Relaxed structures: Pd3Sn with Ni on 7 of 15 Pd sites and Zn on 2 of 5 Sn sites

The cell and atoms relaxed within their starting symmetry. The learned potential PET-MAD chose the sites of any additives.

The crystal (Ni7Pd8Sn3Zn2), relaxed in r2SCAN:
{"group": "P-1", "cell": {"a": 5.525, "b": 6.625, "c": 8.239, "alpha": 101.53, "beta": 109.54, "gamma": 90.23}, "sites": [["Ni", "1d", 0.5, 0, 0], ["Ni", "2i", 0.2016, 0.8028, 0.39], ["Ni", "2i", 0.3077, 0.1995, 0.6057], ["Ni", "2i", 0.3186, 0.7261, 0.1163], ["Pd", "1a", 0, 0, 0], ["Pd", "1h", 0.5, 0.5, 0.5], ["Pd", "2i", 0.0838, 0.4213, 0.1723], ["Pd", "2i", 0.0994, 0.9001, 0.6884], ["Pd", "2i", 0.4141, 0.5886, 0.8269], ["Sn", "1g", 0, 0.5, 0.5], ["Sn", "2i", 0.4037, 0.1092, 0.3043], ["Zn", "2i", 0.1996, 0.2752, 0.8867]]}
